Relaxed structures: Fm-3m Pt(100) on P42/mnm CrO2(110)

7 cells of Pt(100) on 3 of CrO2(110), with [011] along [001]; the film is strained by +4.7% and −4.0% in the plane and −1.0% along its normal. The learned potential PET-MAD placed the film on the substrate, for up to three pairs of terminations. DFT then relaxed up to 6 Å on each side of the interface, with the rest of the substrate held and the rest of the film rigid, and the same atoms of each slab alone.

The interface (Cr24O48Pt42), relaxed in r2SCAN+rVV10:
114
Lattice="2.9141 0 0 0 18.6942 0 0 0 38.4" pbc="T T F"
O 0 0 7.616
O 0 6.231 7.616
O 0 12.463 7.616
Cr 1.457 0 8.845
O 1.457 1.886 8.845
Cr 0 3.116 8.845
O 1.457 4.346 8.845
Cr 1.457 6.231 8.845
O 1.457 8.117 8.845
Cr 0 9.347 8.845
O 1.457 10.577 8.845
Cr 1.457 12.463 8.845
O 1.457 14.349 8.845
Cr 0 15.579 8.845
O 1.457 16.808 8.845
O 0 0 10.075
O 0 6.231 10.075
O 0 12.463 10.075
O 0 3.116 10.731
O 0 9.347 10.731
O 0 15.579 10.731
Cr 0 0 11.961
O 1.457 1.23 11.961
Cr 1.457 3.116 11.961
O 1.457 5.002 11.961
Cr 0 6.231 11.961
O 1.457 7.461 11.961
Cr 1.457 9.347 11.961
O 1.457 11.233 11.961
Cr 0 12.463 11.961
O 1.457 13.693 11.961
Cr 1.457 15.579 11.961
O 1.457 17.464 11.961
O 0 3.116 13.191
O 0 9.347 13.191
O 0 15.579 13.191
O 0 0 13.847
O 0 6.231 13.847
O 0 12.463 13.847
Cr 1.457 0 15.051
O 1.457 1.887 15.084
Cr 0 3.115 15.075
O 1.457 4.344 15.084
Cr 1.457 6.231 15.05
O 1.457 8.115 15.073
Cr 0 9.347 15.065
O 1.457 10.577 15.075
Cr 1.457 12.462 15.059
O 1.457 14.347 15.075
Cr 0 15.578 15.064
O 1.457 16.81 15.073
O 0 0.01 16.307
O 0 6.221 16.305
O 0 12.461 16.318
O 0 15.576 16.949
O 0.001 3.114 16.995
O 0 9.348 16.952
Cr 0 0.01 18.108
Cr 0 6.22 18.105
Cr 2.914 12.461 18.136
Cr 1.458 3.115 18.191
O 1.457 7.422 18.245
Cr 1.457 9.333 18.159
Cr 1.457 15.588 18.155
O 1.457 17.5 18.247
O 1.458 1.222 18.292
O 1.458 5.008 18.287
O 1.457 11.242 18.29
O 1.457 13.679 18.285
O 0 9.24 19.388
O 0 15.67 19.378
O 0.002 3.122 19.572
Pt 0.004 1.721 21.089
Pt 0.005 4.538 21.082
Pt 0.004 7.145 21.087
Pt 0.002 12.478 21.147
Pt 0.006 17.809 21.096
Pt 0.011 9.876 21.239
Pt 0.015 15.083 21.242
Pt 1.462 0.47 23.041
Pt 1.461 5.791 23.035
Pt 1.462 3.131 23.079
Pt 1.464 8.452 23.117
Pt 1.462 11.139 23.129
Pt 1.462 13.815 23.131
Pt 1.465 16.502 23.12
Pt 0.006 1.795 25.011
Pt 0.006 4.467 25.009
Pt 0.006 7.123 25.015
Pt 0.006 9.797 25.044
Pt 0.005 12.477 25.041
Pt 0.007 15.157 25.045
Pt 0.006 17.831 25.017
Pt 1.464 0.459 26.947
Pt 1.464 3.13 26.947
Pt 1.464 5.801 26.947
Pt 1.464 8.471 26.947
Pt 1.464 11.142 26.947
Pt 1.464 13.812 26.947
Pt 1.464 16.483 26.947
Pt 0.008 1.793 28.886
Pt 0.008 4.464 28.886
Pt 0.008 7.134 28.886
Pt 0.008 9.805 28.886
Pt 0.008 12.476 28.886
Pt 0.008 15.146 28.886
Pt 0.008 17.817 28.886
Pt 1.466 0.459 30.783
Pt 1.466 3.13 30.783
Pt 1.466 5.801 30.783
Pt 1.466 8.471 30.783
Pt 1.466 11.142 30.783
Pt 1.466 13.812 30.783
Pt 1.466 16.483 30.783

The strained slab of Fm-3m Pt(100) alone (Pt42), relaxed in r2SCAN+rVV10:
42
Lattice="2.9141 0 0 0 18.6942 0 0 0 23.04" pbc="T T F"
Pt 0.023 1.789 6.737
Pt 0.023 4.46 6.737
Pt 0.023 7.13 6.737
Pt 0.024 9.801 6.737
Pt 0.022 12.471 6.737
Pt 0.024 15.142 6.737
Pt 0.024 17.812 6.737
Pt 1.48 0.454 8.633
Pt 1.48 3.124 8.633
Pt 1.48 5.795 8.633
Pt 1.48 8.466 8.633
Pt 1.479 11.136 8.633
Pt 1.479 13.807 8.633
Pt 1.48 16.477 8.633
Pt 0.022 1.789 10.56
Pt 0.022 4.46 10.56
Pt 0.022 7.13 10.56
Pt 0.022 9.801 10.56
Pt 0.021 12.472 10.56
Pt 0.022 15.142 10.56
Pt 0.022 17.813 10.56
Pt 1.479 0.454 12.487
Pt 1.479 3.124 12.487
Pt 1.479 5.795 12.487
Pt 1.479 8.466 12.487
Pt 1.479 11.136 12.487
Pt 1.479 13.807 12.487
Pt 1.479 16.477 12.487
Pt 0.024 1.788 14.426
Pt 0.024 4.458 14.426
Pt 0.024 7.129 14.426
Pt 0.024 9.8 14.426
Pt 0.024 12.47 14.426
Pt 0.024 15.141 14.426
Pt 0.024 17.811 14.426
Pt 1.482 0.454 16.323
Pt 1.482 3.124 16.323
Pt 1.482 5.795 16.323
Pt 1.482 8.466 16.323
Pt 1.482 11.136 16.323
Pt 1.482 13.807 16.323
Pt 1.482 16.477 16.323
